Relaxed structures from a DFT study of CH3C(O)CHCCH adsorbed on Al/Ir-terminated IrAl(110)

They can include metastable forms and reference structures, such as a clean host or a free molecule. Learned potentials proposed many of the starting structures, and made any amorphous part.

A slab (Al32C5H5Ir32O), relaxed in rev-vdW-DF2 with the first 32 atoms held:
75
Lattice="10.4141 0 0 -3.4714 9.8185 0 0 0 25" pbc="T T F"
Ir 0.868 1.227 6
Al 3.471 1.227 6
Ir 6.075 1.227 6
Al 8.678 1.227 6
Al 0 3.682 6
Ir 2.603 3.682 6
Al 5.207 3.682 6
Ir 7.81 3.682 6
Ir -0.868 6.136 6
Al 1.736 6.136 6
Ir 4.339 6.136 6
Al 6.943 6.136 6
Al -1.736 8.591 6
Ir 0.868 8.591 6
Al 3.471 8.591 6
Ir 6.075 8.591 6
Al 0 0 8.126
Ir 2.603 0 8.126
Al 5.207 0 8.126
Ir 7.81 0 8.126
Ir -0.868 2.455 8.126
Al 1.736 2.455 8.126
Ir 4.339 2.455 8.126
Al 6.943 2.455 8.126
Al -1.736 4.909 8.126
Ir 0.868 4.909 8.126
Al 3.471 4.909 8.126
Ir 6.075 4.909 8.126
Ir -2.603 7.364 8.126
Al 0 7.364 8.126
Ir 2.603 7.364 8.126
Al 5.207 7.364 8.126
Ir 0.87 1.238 10.201
Ir 6.106 1.206 10.224
Ir 2.604 3.68 10.196
Al 5.197 3.657 10.249
Ir 7.809 3.682 10.207
Al 1.715 6.131 10.247
Ir 4.325 6.133 10.191
Ir 0.868 8.6 10.197
Ir 6.095 8.584 10.236
Al 3.484 1.238 10.258
Al 8.684 1.231 10.28
Al -0.004 3.7 10.261
Al 6.919 6.117 10.255
Ir -0.931 6.171 10.269
Al -1.731 8.616 10.271
Al 3.475 8.592 10.28
Ir 6.03 4.861 12.239
Ir 2.635 0.039 12.27
Ir 7.813 0.009 12.325
Ir -0.854 2.5 12.276
Ir 4.335 2.452 12.281
Ir 0.87 4.922 12.26
Ir 2.562 7.335 12.26
Ir 7.682 7.412 12.307
Al 5.075 7.269 12.45
Al 0.02 7.407 12.443
Al 5.227 0.015 12.527
Al 0.052 0.12 12.482
Al 6.938 2.446 12.527
Al 1.748 2.494 12.558
Al 3.437 4.879 12.559
Al 8.672 4.87 12.598
O -1.753 6.314 13.924
C 6.569 8.125 13.922
C 5.454 8.99 13.901
H 5.041 9.24 14.889
C 8.071 6.61 15.123
C 7.08 7.536 15.149
H 8.465 4.768 16.125
H 6.618 7.805 16.103
C -1.789 5.848 16.275
H -0.701 6.004 16.349
H 8.15 6.151 17.215

A slab (Al32C5H5Ir32O), relaxed in rev-vdW-DF2 with the first 32 atoms held:
75
Lattice="10.4141 0 0 -3.4714 9.8185 0 0 0 25" pbc="T T F"
Ir 0.868 1.227 6
Al 3.471 1.227 6
Ir 6.075 1.227 6
Al 8.678 1.227 6
Al 0 3.682 6
Ir 2.603 3.682 6
Al 5.207 3.682 6
Ir 7.81 3.682 6
Ir -0.868 6.136 6
Al 1.736 6.136 6
Ir 4.339 6.136 6
Al 6.943 6.136 6
Al -1.736 8.591 6
Ir 0.868 8.591 6
Al 3.471 8.591 6
Ir 6.075 8.591 6
Al 0 0 8.126
Ir 2.603 0 8.126
Al 5.207 0 8.126
Ir 7.81 0 8.126
Ir -0.868 2.455 8.126
Al 1.736 2.455 8.126
Ir 4.339 2.455 8.126
Al 6.943 2.455 8.126
Al -1.736 4.909 8.126
Ir 0.868 4.909 8.126
Al 3.471 4.909 8.126
Ir 6.075 4.909 8.126
Ir -2.603 7.364 8.126
Al 0 7.364 8.126
Ir 2.603 7.364 8.126
Al 5.207 7.364 8.126
Ir 0.878 1.224 10.203
Ir 6.066 1.248 10.237
Ir 2.608 3.667 10.203
Ir 7.799 3.701 10.229
Ir -0.894 6.144 10.222
Ir 4.338 6.129 10.187
Ir 0.858 8.596 10.193
Ir 6.11 8.59 10.21
Al 3.467 1.226 10.284
Al 8.682 1.231 10.254
Al 0.001 3.679 10.269
Al 5.199 3.676 10.264
Al 1.732 6.133 10.251
Al 6.938 6.152 10.27
Al -1.733 8.596 10.282
Al 3.473 8.588 10.254
Ir 7.793 0.007 12.245
Ir 9.531 2.448 12.265
Ir 4.261 2.539 12.293
Ir 0.864 4.939 12.262
Ir 5.983 5.01 12.272
Ir 2.563 7.369 12.263
Ir -0.878 9.806 12.293
Ir 7.712 7.331 12.375
Al 1.71 9.801 12.445
Al 1.704 2.467 12.511
Al 3.43 4.96 12.531
Al -0.031 7.363 12.483
Al 5.12 7.417 12.493
Al 6.926 9.809 12.527
Al 6.984 2.489 12.572
Al -1.673 4.856 12.577
O 6.003 2.265 14.114
C 6.996 5.039 14.109
C 7.854 6.133 14.099
H -2.025 6.448 15.007
C 6.071 3.01 15.236
C 6.632 4.259 15.262
H 4.44 2.089 16.245
H 6.756 4.728 16.244
C 5.5 2.328 16.435
H 6.017 1.373 16.615
H 5.569 2.956 17.331

A slab (Al32C5H5Ir32O), relaxed in rev-vdW-DF2 with the first 32 atoms held:
75
Lattice="10.4141 0 0 -3.4714 9.8185 0 0 0 25" pbc="T T F"
Ir 0.868 1.227 6
Al 3.471 1.227 6
Ir 6.075 1.227 6
Al 8.678 1.227 6
Al 0 3.682 6
Ir 2.603 3.682 6
Al 5.207 3.682 6
Ir 7.81 3.682 6
Ir -0.868 6.136 6
Al 1.736 6.136 6
Ir 4.339 6.136 6
Al 6.943 6.136 6
Al -1.736 8.591 6
Ir 0.868 8.591 6
Al 3.471 8.591 6
Ir 6.075 8.591 6
Al 0 0 8.126
Ir 2.603 0 8.126
Al 5.207 0 8.126
Ir 7.81 0 8.126
Ir -0.868 2.455 8.126
Al 1.736 2.455 8.126
Ir 4.339 2.455 8.126
Al 6.943 2.455 8.126
Al -1.736 4.909 8.126
Ir 0.868 4.909 8.126
Al 3.471 4.909 8.126
Ir 6.075 4.909 8.126
Ir -2.603 7.364 8.126
Al 0 7.364 8.126
Ir 2.603 7.364 8.126
Al 5.207 7.364 8.126
Ir 0.871 1.245 10.189
Al 3.481 1.242 10.25
Ir 6.1 1.204 10.224
Ir 2.598 3.683 10.204
Al 1.71 6.131 10.236
Ir 4.35 6.1 10.218
Al 6.941 6.144 10.246
Ir -0.915 6.173 10.24
Ir 0.861 8.604 10.199
Ir 6.095 8.59 10.216
Al 8.676 1.236 10.263
Al 5.184 3.647 10.279
Al -0.014 3.708 10.272
Ir 7.755 3.716 10.263
Al -1.716 8.633 10.266
Al 3.461 8.591 10.287
Ir 7.814 0.018 12.344
Ir 2.634 0.072 12.274
Ir 4.318 2.438 12.29
Ir -0.87 2.473 12.255
Ir 0.866 4.953 12.281
Ir 2.5 7.317 12.257
Ir 7.747 7.387 12.324
Al 0.061 0.112 12.442
Ir 6.053 5.038 12.361
Al 4.999 7.339 12.357
Al 6.902 2.4 12.455
Al 3.441 4.877 12.538
Al -0.055 7.399 12.515
Al 1.74 9.805 12.542
Al 1.722 2.511 12.559
Al -1.63 4.919 12.635
C 6.492 8.061 13.835
C 5.386 8.882 13.927
O 7.482 4.608 14.042
C 6.609 5.619 14.392
C 7.256 6.987 14.395
H 4.916 8.961 14.918
H -2.399 7.166 15.167
H 5.267 4.271 15.406
C 5.692 5.275 15.539
H 4.872 6.003 15.609
H 6.262 5.303 16.486

A slab (Al32C5H5Ir32O), relaxed in rev-vdW-DF2 with the first 32 atoms held:
75
Lattice="10.4141 0 0 -3.4714 9.8185 0 0 0 25" pbc="T T F"
Ir 0.868 1.227 6
Al 3.471 1.227 6
Ir 6.075 1.227 6
Al 8.678 1.227 6
Al 0 3.682 6
Ir 2.603 3.682 6
Al 5.207 3.682 6
Ir 7.81 3.682 6
Ir -0.868 6.136 6
Al 1.736 6.136 6
Ir 4.339 6.136 6
Al 6.943 6.136 6
Al -1.736 8.591 6
Ir 0.868 8.591 6
Al 3.471 8.591 6
Ir 6.075 8.591 6
Al 0 0 8.126
Ir 2.603 0 8.126
Al 5.207 0 8.126
Ir 7.81 0 8.126
Ir -0.868 2.455 8.126
Al 1.736 2.455 8.126
Ir 4.339 2.455 8.126
Al 6.943 2.455 8.126
Al -1.736 4.909 8.126
Ir 0.868 4.909 8.126
Al 3.471 4.909 8.126
Ir 6.075 4.909 8.126
Ir -2.603 7.364 8.126
Al 0 7.364 8.126
Ir 2.603 7.364 8.126
Al 5.207 7.364 8.126
Ir 0.889 1.216 10.206
Ir 6.068 1.228 10.201
Al -0.011 3.69 10.25
Ir 2.607 3.674 10.195
Ir 7.804 3.686 10.199
Ir 4.345 6.13 10.198
Ir -0.905 6.151 10.229
Ir 0.856 8.616 10.215
Ir 6.116 8.56 10.223
Al 3.481 1.241 10.276
Al 8.665 1.228 10.266
Al 5.208 3.677 10.263
Al 1.736 6.135 10.273
Al 6.941 6.113 10.307
Al -1.718 8.595 10.269
Al 3.476 8.588 10.253
Ir -0.866 2.492 12.25
Ir 4.347 2.462 12.286
Ir 0.845 4.88 12.257
Ir 6.06 4.866 12.29
Ir 2.642 7.368 12.273
Ir 4.307 9.792 12.266
Al 10.298 0.089 12.397
Ir -2.574 7.415 12.419
Ir -0.863 9.738 12.376
Al 1.745 2.435 12.489
Al 6.963 2.432 12.516
Al 3.443 4.907 12.512
Al 0.114 7.298 12.451
Al 5.21 7.345 12.49
Al 1.73 9.813 12.536
Al 8.656 4.896 12.871
C -2.071 9.062 13.932
C -1.843 7.716 14.286
H -2.738 9.644 14.6
O -1.682 4.843 14.709
C -1.483 7.087 15.465
C -1.461 5.693 15.648
H -1.235 7.711 16.328
H -0.231 4.515 16.92
C -1.161 5.101 16.99
H 8.453 4.398 17.267
H -1.052 5.864 17.769

A slab (Al32C5H5Ir32O), relaxed in rev-vdW-DF2 with the first 32 atoms held:
75
Lattice="10.4141 0 0 -3.4714 9.8185 0 0 0 25" pbc="T T F"
Ir 0.868 1.227 6
Al 3.471 1.227 6
Ir 6.075 1.227 6
Al 8.678 1.227 6
Al 0 3.682 6
Ir 2.603 3.682 6
Al 5.207 3.682 6
Ir 7.81 3.682 6
Ir -0.868 6.136 6
Al 1.736 6.136 6
Ir 4.339 6.136 6
Al 6.943 6.136 6
Al -1.736 8.591 6
Ir 0.868 8.591 6
Al 3.471 8.591 6
Ir 6.075 8.591 6
Al 0 0 8.126
Ir 2.603 0 8.126
Al 5.207 0 8.126
Ir 7.81 0 8.126
Ir -0.868 2.455 8.126
Al 1.736 2.455 8.126
Ir 4.339 2.455 8.126
Al 6.943 2.455 8.126
Al -1.736 4.909 8.126
Ir 0.868 4.909 8.126
Al 3.471 4.909 8.126
Ir 6.075 4.909 8.126
Ir -2.603 7.364 8.126
Al 0 7.364 8.126
Ir 2.603 7.364 8.126
Al 5.207 7.364 8.126
Ir 0.867 1.221 10.195
Ir 6.06 1.228 10.203
Al -0.01 3.672 10.243
Ir 2.62 3.669 10.245
Ir 7.788 3.709 10.215
Ir -0.864 6.139 10.198
Ir 4.342 6.133 10.224
Al -1.719 8.592 10.248
Ir 0.899 8.564 10.222
Ir 6.082 8.598 10.193
Al 3.471 1.205 10.273
Al 8.674 1.242 10.256
Al 5.207 3.688 10.276
Al 1.743 6.125 10.292
Al 6.954 6.154 10.27
Al 3.482 8.596 10.265
Ir 7.841 0.024 12.261
Ir 4.455 2.369 12.278
Ir 9.535 2.459 12.272
Ir 0.822 4.852 12.255
Ir 6.076 4.958 12.3
Ir -2.557 7.408 12.27
Ir 2.64 7.388 12.317
Ir -0.884 9.79 12.272
Al 1.675 2.373 12.473
Al 6.988 2.461 12.491
Al 8.671 4.924 12.514
Al 0.035 7.34 12.514
Al 5.306 7.475 12.481
Al 1.74 9.782 12.507
Al 0.005 0.021 12.566
Al 3.342 4.781 12.598
C 4.896 5.722 13.87
C 3.778 6.572 13.87
O 3.525 3.507 14.048
H 3.345 6.756 14.864
C 5.164 4.865 15.032
C 4.418 3.726 15.072
H 4.805 1.693 15.572
H 5.933 5.086 15.773
C 4.509 2.631 16.073
H 3.528 2.451 16.54
H 5.244 2.868 16.852
